Relaxed crystal structures

Y2Cu2MgS5 (I4/mmm), relaxed in r2SCAN+rVV10:
{"group": "I4/mmm", "cell": {"a": 3.85, "c": 27}, "sites": [["Y", "4e", 0, 0, 0.3936], ["Cu", "4d", 0, 0.5, 0.25], ["Mg", "2a", 0, 0, 0], ["S", "2b", 0, 0, 0.5], ["S", "4e", 0, 0, 0.094], ["S", "4e", 0, 0, 0.2985]]}

Y2Cu2MgS5 (Cmc21), relaxed in r2SCAN+rVV10:
{"group": "Cmc2_1", "cell": {"a": 3.853, "b": 33.214, "c": 6.239}, "sites": [["Mg", "4a", 0, -0.0058, 0.25], ["Y", "4a", 0, 0.5944, 0.262], ["Y", "4a", 0, 0.2029, 0.2576], ["Cu", "4a", 0, 0.3334, 0.1356], ["Cu", "4a", 0, 0.8696, 0.3832], ["S", "4a", 0, 0.4729, -0.0061], ["S", "4a", 0, 0.0651, 0.0084], ["S", "4a", 0, 0.6646, 0.0108], ["S", "4a", 0, 0.269, 0.0073], ["S", "4a", 0, 0.8674, 0.0071]]}

Y2Cu2MgS5 (C2/m), relaxed in r2SCAN+rVV10:
{"group": "C2/m", "cell": {"a": 12.189, "b": 3.735, "c": 9.073, "beta": 117.49}, "sites": [["Mg", "2a", 0, 0, 0], ["Y", "4i", 0.8292, 0, 0.2612], ["Cu", "4i", 0.5824, 0, 0.3179], ["S", "4i", 0.3817, 0, 0.0729], ["S", "4i", 0.177, 0, 0.2916], ["S", "2d", 0, 0.5, 0.5]]}

Y2Cu2MgS5 (Cmcm), relaxed in r2SCAN+rVV10:
{"group": "Cmcm", "cell": {"a": 3.727, "b": 12.032, "c": 16.414}, "sites": [["Mg", "4a", 0, 0, 0], ["Y", "8f", 0, 0.7391, 0.1255], ["Cu", "8f", 0, 0.4726, 0.1699], ["S", "8f", 0, 0.3585, 0.0372], ["S", "8f", 0, 0.0743, 0.1421], ["S", "4c", 0, 0.3165, 0.25]]}

Y2Cu2MgS5 (Cmcm), relaxed in r2SCAN+rVV10:
{"group": "Cmcm", "cell": {"a": 3.871, "b": 12.252, "c": 17.213}, "sites": [["Mg", "4a", 0, 0, 0], ["Y", "8f", 0, 0.732, 0.104], ["Cu", "4c", 0, 0.2046, 0.25], ["Cu", "4c", 0, 0.9927, 0.25], ["S", "8f", 0, 0.3671, 0.0422], ["S", "8f", 0, 0.088, 0.1385], ["S", "4c", 0, 0.8106, 0.25]]}

YCuS2 (P21/c), relaxed in r2SCAN+rVV10:
{"group": "P2_1/c", "cell": {"a": 6.344, "b": 6.97, "c": 6.695, "beta": 97.46}, "sites": [["Y", "4e", 0.3067, 0.0493, 0.1971], ["Cu", "4e", 0.0828, 0.6572, 0.0546], ["S", "4e", 0.0906, 0.3858, 0.2807], ["S", "4e", 0.5756, 0.2736, -0.0025]]}

Y2Cu2MgS5 (P21/c), relaxed in r2SCAN+rVV10:
{"group": "P2_1/c", "cell": {"a": 31.992, "b": 6.954, "c": 6.796, "beta": 95.15}, "sites": [["Y", "4e", 0.0376, 0.9513, 0.7942], ["Y", "4e", 0.1587, 0.0487, 0.1716], ["Y", "4e", 0.2336, 0.9513, 0.7596], ["Y", "4e", 0.3553, 0.0449, 0.1572], ["Cu", "4e", 0.0826, 0.3404, 0.9343], ["Cu", "4e", 0.1136, 0.6595, 0.0313], ["Cu", "4e", 0.2793, 0.3398, 0.905], ["Cu", "4e", 0.3092, 0.6673, -0.0046], ["Mg", "4e", 0.406, -0.0216, 0.7093], ["Mg", "4e", 0.4854, 0.2517, -0.0066], ["S", "4e", 0.0148, 0.2731, 0.9951], ["S", "4e", 0.0802, 0.6135, 0.7068], ["S", "4e", 0.116, 0.3864, 0.2588], ["S", "4e", 0.1813, 0.7268, 0.9704], ["S", "4e", 0.2111, 0.2728, 0.9609], ["S", "4e", 0.2757, 0.612, 0.6759], ["S", "4e", 0.3123, 0.3876, 0.2244], ["S", "4e", 0.3779, 0.7349, 0.9428], ["S", "4e", 0.4069, 0.2594, 0.9455], ["S", "4e", 0.5165, 0.0385, 0.2554]]}

Y2Cu2MgS5 (P21/c), relaxed in r2SCAN+rVV10:
{"group": "P2_1/c", "cell": {"a": 15.831, "b": 6.855, "c": 6.831, "beta": 89.74}, "sites": [["Y", "4e", 0.0749, 0.9495, 0.7772], ["Y", "4e", 0.3211, 0.0505, 0.1157], ["Cu", "4e", 0.1688, 0.3359, 0.9064], ["Cu", "4e", 0.225, 0.6694, 0.9784], ["Mg", "4e", 0.4276, 0.9667, 0.66], ["S", "4e", 0.031, 0.273, 0.9892], ["S", "4e", 0.1594, 0.6085, 0.6758], ["S", "4e", 0.2354, 0.3895, 0.2097], ["S", "4e", 0.3623, 0.7319, 0.8983], ["S", "4e", 0.4319, 0.2727, 0.8764]]}

Y2Cu2MgS5 (Cmc21), relaxed in r2SCAN+rVV10:
{"group": "Cmc2_1", "cell": {"a": 3.891, "b": 34.345, "c": 6.211}, "sites": [["Mg", "4a", 0, 0.4726, 0.385], ["Y", "4a", 0, 0.6057, 0.2424], ["Y", "4a", 0, 0.2056, 0.2179], ["Cu", "4a", 0, 0.3316, 0.124], ["Cu", "4a", 0, 0.9275, 0.1129], ["S", "4a", 0, 0.4605, -0.0006], ["S", "4a", 0, 0.0669, -0.0062], ["S", "4a", 0, 0.6675, -0.0082], ["S", "4a", 0, 0.2703, -0.0181], ["S", "4a", 0, 0.8641, -0.0032]]}

Y2Cu2MgS5 (C2/c), relaxed in r2SCAN+rVV10:
{"group": "C2/c", "cell": {"a": 61.184, "b": 7.01, "c": 6.915, "beta": 88.21}, "sites": [["Y", "8f", 0.2689, 0.2041, 0.7714], ["Y", "8f", 0.332, 0.2961, 0.0966], ["Y", "8f", 0.3697, 0.2039, 0.6382], ["Y", "8f", 0.4334, 0.291, 0.9945], ["Cu", "8f", 0.2931, 0.5871, 0.8964], ["Cu", "8f", 0.3078, 0.913, 0.9713], ["Cu", "8f", 0.394, 0.5877, 0.7675], ["Cu", "8f", 0.4091, 0.9221, 0.8402], ["Mg", "8f", 0.4561, 0.2443, 0.5129], ["Mg", "4e", 0, 0.0026, 0.75], ["Mg", "4e", 0, 0.4971, 0.75], ["S", "8f", 0.2575, 0.5221, 0.9881], ["S", "8f", 0.2911, 0.8639, 0.6709], ["S", "8f", 0.3098, 0.6361, 0.1968], ["S", "8f", 0.3434, 0.9782, 0.8795], ["S", "8f", 0.3584, 0.5209, 0.8559], ["S", "8f", 0.392, 0.8639, 0.546], ["S", "8f", 0.4104, 0.6374, 0.0618], ["S", "8f", 0.4457, 0.9897, 0.7615], ["S", "8f", 0.4577, 0.5095, 0.7519], ["S", "8f", 0.4972, 0.2404, 0.5034]]}

Y2Cu2MgS5 (Cmcm), relaxed in r2SCAN:
{"group": "Cmcm", "cell": {"a": 3.891, "b": 12.293, "c": 17.281}, "sites": [["Mg", "4a", 0, 0, 0], ["Y", "8f", 0, 0.7324, 0.1041], ["Cu", "4c", 0, 0.2056, 0.25], ["Cu", "4c", 0, 0.9935, 0.25], ["S", "8f", 0, 0.3667, 0.0416], ["S", "8f", 0, 0.0892, 0.1386], ["S", "4c", 0, 0.8111, 0.25]]}

Y2Cu2MgS5 (P21/c), relaxed in r2SCAN:
{"group": "P2_1/c", "cell": {"a": 32.172, "b": 6.971, "c": 6.826, "beta": 95.11}, "sites": [["Y", "4e", 0.0376, 0.9513, 0.7937], ["Y", "4e", 0.1587, 0.0486, 0.172], ["Y", "4e", 0.2337, 0.9513, 0.7588], ["Y", "4e", 0.3553, 0.0446, 0.1595], ["Cu", "4e", 0.0823, 0.3409, 0.9344], ["Cu", "4e", 0.1139, 0.659, 0.031], ["Cu", "4e", 0.2791, 0.3397, 0.9054], ["Cu", "4e", 0.3094, 0.6671, -0.0046], ["Mg", "4e", 0.4062, -0.022, 0.7103], ["Mg", "4e", 0.4852, 0.2516, -0.0067], ["S", "4e", 0.0146, 0.2725, 0.9943], ["S", "4e", 0.0807, 0.6149, 0.7073], ["S", "4e", 0.1156, 0.385, 0.2581], ["S", "4e", 0.1815, 0.7273, 0.971], ["S", "4e", 0.211, 0.2721, 0.9599], ["S", "4e", 0.2761, 0.6132, 0.6769], ["S", "4e", 0.312, 0.3861, 0.2235], ["S", "4e", 0.3779, 0.7351, 0.9445], ["S", "4e", 0.4068, 0.2584, 0.9469], ["S", "4e", 0.5166, 0.0392, 0.2555]]}

LuCuS2 (P21/c), relaxed in r2SCAN+rVV10:
{"group": "P2_1/c", "cell": {"a": 6.257, "b": 6.852, "c": 6.601, "beta": 97.1}, "sites": [["Lu", "4e", 0.3048, 0.0476, 0.1967], ["Cu", "4e", 0.0873, 0.6561, 0.0541], ["S", "4e", 0.0923, 0.386, 0.2835], ["S", "4e", 0.568, 0.2734, -0.0034]]}

Lu2Cu2MgS5 (Cmcm), relaxed in r2SCAN+rVV10:
{"group": "Cmcm", "cell": {"a": 3.655, "b": 12.021, "c": 16.212}, "sites": [["Mg", "4a", 0, 0, 0], ["Lu", "8f", 0, 0.7389, 0.1254], ["Cu", "8f", 0, 0.4717, 0.1701], ["S", "8f", 0, 0.3562, 0.0381], ["S", "8f", 0, 0.0785, 0.1416], ["S", "4c", 0, 0.315, 0.25]]}
